Relaxed structures from a DFT study of these cases:
- N in place of one Rh atom in the top plane of the Rh(100) surface
- N in place of one Rh atom 1.8 Å below the Rh(100) surface
- N in place of one Rh atom 3.7 Å below the Rh(100) surface

They can include metastable forms, forms that only their symmetry keeps from distorting, and reference structures, such as a clean host or a free molecule. Many lattices were held, and may come from another functional. Learned potentials proposed many of the starting structures, and made any amorphous part.

A slab (1 N and 47 Rh atoms), relaxed in rev-vdW-DF2 with the first 16 atoms held:
48
Lattice="7.6136 0 0 0 7.6136 0 0 0 23" pbc="T T F"
Rh 1.903 0 5.5
Rh 5.71 0 5.5
Rh 0 1.903 5.5
Rh 3.807 1.903 5.5
Rh 1.903 3.807 5.5
Rh 5.71 3.807 5.5
Rh 0 5.71 5.5
Rh 3.807 5.71 5.5
Rh 0 0 7.403
Rh 3.807 0 7.403
Rh 1.903 1.903 7.403
Rh 5.71 1.903 7.403
Rh 0 3.807 7.403
Rh 3.807 3.807 7.403
Rh 1.903 5.71 7.403
Rh 5.71 5.71 7.403
Rh 1.903 0.007 9.303
Rh 5.71 0.001 9.299
Rh 3.813 1.903 9.297
Rh 7.607 1.903 9.297
Rh 1.903 3.803 9.301
Rh 5.71 3.805 9.292
Rh 3.814 5.709 9.3
Rh 7.607 5.709 9.3
Rh 0.018 0 11.237
Rh 3.788 0 11.237
Rh 1.903 1.908 11.22
Rh 5.71 1.896 11.216
Rh 0.001 3.807 11.216
Rh 3.805 3.808 11.216
Rh 1.903 5.709 11.238
Rh 5.71 5.716 11.201
Rh 3.822 1.923 13.094
Rh 7.598 1.923 13.095
Rh 1.903 3.828 13.128
Rh 5.71 3.824 13.093
Rh 0.007 5.686 13.121
Rh 3.799 5.686 13.121
Rh 1.903 7.584 13.13
Rh 5.71 7.602 13.114
Rh 5.71 1.899 14.937
Rh 3.844 3.793 14.932
Rh 7.576 3.794 14.931
Rh 5.71 5.697 14.934
Rh 1.903 2.039 15.042
Rh 3.85 7.589 15.011
Rh 7.569 7.589 15.011
N 1.903 0.123 15.168

A slab (1 N and 47 Rh atoms), relaxed in rev-vdW-DF2 with the first 16 atoms held:
48
Lattice="7.6136 0 0 0 7.6136 0 0 0 23" pbc="T T F"
Rh 1.903 0 5.5
Rh 5.71 0 5.5
Rh 0 1.903 5.5
Rh 3.807 1.903 5.5
Rh 1.903 3.807 5.5
Rh 5.71 3.807 5.5
Rh 0 5.71 5.5
Rh 3.807 5.71 5.5
Rh 0 0 7.403
Rh 3.807 0 7.403
Rh 1.903 1.903 7.403
Rh 5.71 1.903 7.403
Rh 0 3.807 7.403
Rh 3.807 3.807 7.403
Rh 1.903 5.71 7.403
Rh 5.71 5.71 7.403
Rh 0 1.903 9.305
Rh 3.807 1.903 9.299
Rh 1.905 3.808 9.291
Rh 5.709 3.808 9.291
Rh 0 5.71 9.299
Rh 3.807 5.71 9.288
Rh 1.905 7.613 9.291
Rh 5.709 7.613 9.291
Rh 0 0.028 11.225
Rh 3.807 0.001 11.204
Rh 1.875 1.903 11.225
Rh 5.738 1.903 11.225
Rh 0 3.779 11.225
Rh 3.807 3.806 11.204
Rh 1.903 5.71 11.204
Rh 5.711 5.71 11.204
Rh 1.895 0.008 13.076
Rh 5.719 0.008 13.076
Rh 3.807 1.903 13.087
Rh 1.895 3.798 13.076
Rh 5.719 3.798 13.076
Rh 0 5.71 13.087
Rh 3.807 5.71 13.117
Rh 3.807 0.005 14.922
Rh 1.925 1.903 14.946
Rh 5.689 1.903 14.946
Rh 0 3.828 14.946
Rh 3.807 3.802 14.922
Rh 1.899 5.71 14.922
Rh 5.715 5.71 14.922
Rh 0 7.593 14.946
N 0 1.904 15.355

A slab (1 N and 47 Rh atoms), relaxed in rev-vdW-DF2 with the first 16 atoms held:
48
Lattice="7.6136 0 0 0 7.6136 0 0 0 23" pbc="T T F"
Rh 1.903 0 5.5
Rh 5.71 0 5.5
Rh 0 1.903 5.5
Rh 3.807 1.903 5.5
Rh 1.903 3.807 5.5
Rh 5.71 3.807 5.5
Rh 0 5.71 5.5
Rh 3.807 5.71 5.5
Rh 0 0 7.403
Rh 3.807 0 7.403
Rh 1.903 1.903 7.403
Rh 5.71 1.903 7.403
Rh 0 3.807 7.403
Rh 3.807 3.807 7.403
Rh 1.903 5.71 7.403
Rh 5.71 5.71 7.403
Rh 0 5.674 9.249
Rh 1.922 0.028 9.275
Rh 5.692 0.028 9.275
Rh 0 1.925 9.316
Rh 3.807 1.908 9.301
Rh 1.909 3.781 9.298
Rh 5.704 3.781 9.298
Rh 3.807 5.706 9.296
Rh 3.807 0.029 11.235
Rh 0 0.075 11.227
Rh 1.894 1.919 11.229
Rh 5.72 1.919 11.229
Rh 3.807 3.771 11.237
N 0 5.713 11.239
Rh 1.985 5.686 11.227
Rh 5.629 5.686 11.227
Rh 0 1.935 13.123
Rh 1.92 0.023 13.182
Rh 5.693 0.023 13.182
Rh 3.807 1.906 13.157
Rh 1.895 3.778 13.155
Rh 5.719 3.778 13.155
Rh 0 5.662 13.214
Rh 3.807 5.708 13.153
Rh 0 0.023 14.974
Rh 1.904 1.905 14.994
Rh 5.709 1.905 14.994
Rh 0 3.772 14.986
Rh 3.807 3.808 14.98
Rh 1.911 5.705 14.985
Rh 5.703 5.705 14.986
Rh 3.807 7.607 14.992
